Relaxed surfaces of NaZnIn2P3O12 (C2/c)

Miller indices refer to the conventional cell with roughly a = 12.2 Å, b = 12.8 Å, c = 6.5 Å, beta = 115.0°. A slab's termination, or an adsorbate's site, needn't be the most stable one. Unless it was free, the lattice is the bulk crystal's, which may come from another functional.

A (110) slab (8 In, 4 Na, 48 O, 12 P and 4 Zn atoms), relaxed in r2SCAN:
76
Lattice="6.5301 0 0 2.5041 8.4652 0 0 0 31.6251" pbc="T T F"
O 3.321 4.054 7.443
O 5.863 3.907 7.521
In 1.324 4.192 8.055
P 4.573 4.194 8.373
O 4.723 5.634 8.879
O 6.176 1.027 9.134
O 8.216 5.907 9.093
O 2.113 0.574 9.625
O 1.328 2.913 9.629
O 4.426 3.214 9.556
Zn 4.341 1.207 9.889
P 0.862 1.466 9.914
O 6.746 7.555 10.251
P 7.89 6.521 10.448
In 4.69 7.031 10.388
O 2.61 7.316 10.917
O 0.561 1.572 11.436
O 7.516 5.469 11.496
Na 5.728 3.489 11.636
Na 2.366 3.39 11.731
O 4.572 5.489 11.829
O 4.07 1.534 11.861
O 4.897 8.185 12.421
In 0.298 0.015 12.852
P 3.641 0.501 12.919
O 7.28 7.926 13.137
P 4.139 5.496 13.298
O 3.708 4.042 13.533
O 7.293 3.705 13.627
Zn 7.409 5.795 13.57
O 2.937 6.432 13.587
O 3.271 1.176 14.232
O 5.348 5.918 14.178
O 6.532 1.399 14.363
P 6.893 2.81 14.806
In 3.544 2.922 15.318
O 5.64 3.405 15.516
O 7.541 5.701 15.75
O 1.493 2.764 15.875
O 3.394 5.06 16.109
In 5.49 5.543 16.307
P 2.141 5.656 16.819
O 2.502 7.066 17.262
O 3.686 2.547 17.447
O 5.763 7.289 17.393
O 6.097 2.033 18.038
O 1.741 4.76 17.998
Zn 1.625 2.67 18.055
O 5.326 4.424 18.093
P 4.895 2.969 18.327
O 1.754 0.54 18.488
P 5.393 7.964 18.706
In 8.737 8.451 18.773
O 4.137 0.281 19.204
O 4.462 2.976 19.796
O 4.964 6.931 19.764
Na 6.668 5.075 19.894
Na 3.306 4.977 19.989
O 1.518 2.996 20.129
O 8.473 6.894 20.189
O 6.424 1.149 20.708
In 4.345 1.435 21.237
P 1.145 1.944 21.177
O 2.288 0.911 21.374
P 8.172 6.999 21.712
Zn 4.693 7.258 21.736
O 7.706 5.552 21.997
O 6.921 7.891 22
O 4.608 5.252 22.069
O 0.818 2.558 22.532
O 2.858 7.438 22.492
O 4.311 2.831 22.746
P 4.461 4.271 23.252
In 7.71 4.273 23.57
O 3.171 4.558 24.104
O 5.713 4.411 24.182

A (100) slab (8 In, 4 Na, 48 O, 12 P and 4 Zn atoms), relaxed in r2SCAN:
76
Lattice="6.5301 0 0 0 12.9362 0 0 0 27.7265" pbc="T T F"
O 1.705 6.247 7.575
O 4.97 6.689 7.575
O 0.436 4.096 7.677
O 3 4.113 7.724
O 3.701 8.841 7.677
O 6.265 8.823 7.724
In 4.982 4.709 8.004
In 1.717 8.227 8.004
P 1.702 4.842 8.206
P 4.967 8.094 8.206
O 1.669 4.934 9.746
O 4.934 8.002 9.746
O 5.189 4.825 10.022
O 1.924 8.112 10.022
O 3.596 3.009 10.809
O 0.331 9.927 10.809
P 4.803 3.847 11.163
Na 6.433 6.43 11.242
Na 3.168 6.507 11.242
P 1.538 9.089 11.163
Zn 1.756 3.593 11.274
Zn 5.021 9.343 11.274
O 6.075 2.985 11.464
O 2.81 9.951 11.464
O 4.519 4.859 12.3
O 1.254 8.077 12.3
O 1.546 5.115 12.583
O 4.811 7.822 12.583
O 1.745 2.16 12.855
O 5.01 10.776 12.855
O 3.247 0.133 13.064
O 6.512 12.804 13.064
In 6.217 1.907 13.341
In 2.952 11.029 13.341
O 4.13 2.409 13.562
O 0.865 10.528 13.562
P 2.887 1.48 13.667
P 6.152 11.456 13.667
P 1.139 4.988 14.059
P 4.404 7.948 14.059
O 6.426 4.059 14.165
O 3.161 8.877 14.165
In 4.339 4.561 14.385
In 1.074 8.376 14.385
O 0.779 6.335 14.663
O 4.044 6.601 14.663
O 2.281 4.308 14.871
O 5.546 8.628 14.871
O 2.48 1.353 15.144
O 5.745 11.583 15.144
O 6.037 1.609 15.427
O 2.772 11.327 15.427
O 4.481 3.483 16.262
O 1.216 9.453 16.262
Na 4.123 0.038 16.485
Zn 2.27 2.875 16.453
Zn 5.535 10.061 16.453
Na 0.858 12.898 16.485
P 5.753 2.621 16.564
P 2.488 10.315 16.564
O 0.43 3.459 16.918
O 3.695 9.477 16.918
O 5.367 1.644 17.704
O 2.102 11.293 17.704
O 2.357 1.534 17.98
O 5.622 11.402 17.98
P 2.324 1.626 19.52
P 5.589 11.31 19.52
In 5.574 1.759 19.722
In 2.309 11.177 19.722
O 1.026 2.355 20.002
O 3.59 2.373 20.05
O 0.325 10.564 20.05
O 4.291 10.581 20.002
O 2.321 0.221 20.152
O 5.586 12.715 20.152
